Relaxed surfaces of RhBi2 (P21/c)

Miller indices refer to the conventional cell with roughly a = 6.9 Å, b = 6.8 Å, c = 7.0 Å, beta = 117.7°. A slab's termination, or an adsorbate's site, needn't be the most stable one. Unless it was free, the lattice is the bulk crystal's, which may come from another functional.

A (100) slab with O added as an adsorbate (16 Bi, 1 O and 8 Rh atoms), relaxed in RPBE with the first 16 atoms held:
25
Lattice="6.9695 0 0 0 7.1171 0 0 0 25.2238" pbc="T T F"
Bi 4.537 1.558 6.076
Bi 5.918 5.117 6.076
Rh 6.888 2.688 6.951
Rh 3.566 6.247 6.951
Bi 0.989 0.174 7.168
Bi 2.496 3.733 7.168
Bi 4.493 0.135 9.228
Bi 5.962 3.694 9.228
Rh 0.041 1.165 9.621
Rh 3.443 4.723 9.621
Bi 2.498 2.218 10.46
Bi 0.987 5.776 10.46
Bi 5.983 1.341 12.264
Bi 4.472 4.899 12.264
Rh 3.526 2.394 13.102
Rh 6.928 5.953 13.102
Bi 1.021 3.432 13.532
Bi 2.47 6.98 13.48
Bi 4.719 3.16 15.502
Bi 5.938 6.894 15.501
Rh 3.408 0.757 15.768
Rh 0.104 4.461 15.813
Bi 1.531 2.46 16.945
Bi 2.127 5.87 17.03
O 3.28 3.934 17.066

A (100) slab with O added as an adsorbate (16 Bi, 1 O and 8 Rh atoms), relaxed in RPBE with the first 16 atoms held:
25
Lattice="6.9695 0 0 0 7.1171 0 0 0 25.2238" pbc="T T F"
Bi 4.537 1.558 6.076
Bi 5.918 5.117 6.076
Rh 6.888 2.688 6.951
Rh 3.566 6.247 6.951
Bi 0.989 0.174 7.168
Bi 2.496 3.733 7.168
Bi 4.493 0.135 9.228
Bi 5.962 3.694 9.228
Rh 0.041 1.165 9.621
Rh 3.443 4.723 9.621
Bi 2.498 2.218 10.46
Bi 0.987 5.776 10.46
Bi 5.983 1.341 12.264
Bi 4.472 4.899 12.264
Rh 3.526 2.394 13.102
Rh 6.928 5.953 13.102
Bi 1.037 3.437 13.461
Bi 2.464 6.983 13.509
Bi 4.71 3.158 15.536
Bi 5.974 6.891 15.566
Rh 3.401 0.79 15.791
Rh 0.153 4.404 15.762
Bi 1.075 1.989 16.649
Bi 2.211 5.726 16.956
O 3.765 4.295 17.072

A (100) slab (16 Bi and 8 Rh atoms), relaxed in RPBE with the first 16 atoms held:
24
Lattice="6.9695 0 0 0 7.1171 0 0 0 25.2238" pbc="T T F"
Bi 4.537 1.558 6.076
Bi 5.918 5.117 6.076
Rh 6.888 2.688 6.951
Rh 3.566 6.247 6.951
Bi 0.989 0.174 7.168
Bi 2.496 3.733 7.168
Bi 4.493 0.135 9.228
Bi 5.962 3.694 9.228
Rh 0.041 1.165 9.621
Rh 3.443 4.723 9.621
Bi 2.498 2.218 10.46
Bi 0.987 5.776 10.46
Bi 5.983 1.341 12.264
Bi 4.472 4.899 12.264
Rh 3.526 2.394 13.102
Rh 6.928 5.953 13.102
Bi 1.008 3.424 13.499
Bi 2.476 6.983 13.5
Bi 4.481 3.372 15.555
Bi 5.969 6.933 15.55
Rh 3.4 0.865 15.78
Rh 0.086 4.42 15.776
Bi 2.431 5.549 16.646
Bi 1.042 1.982 16.657
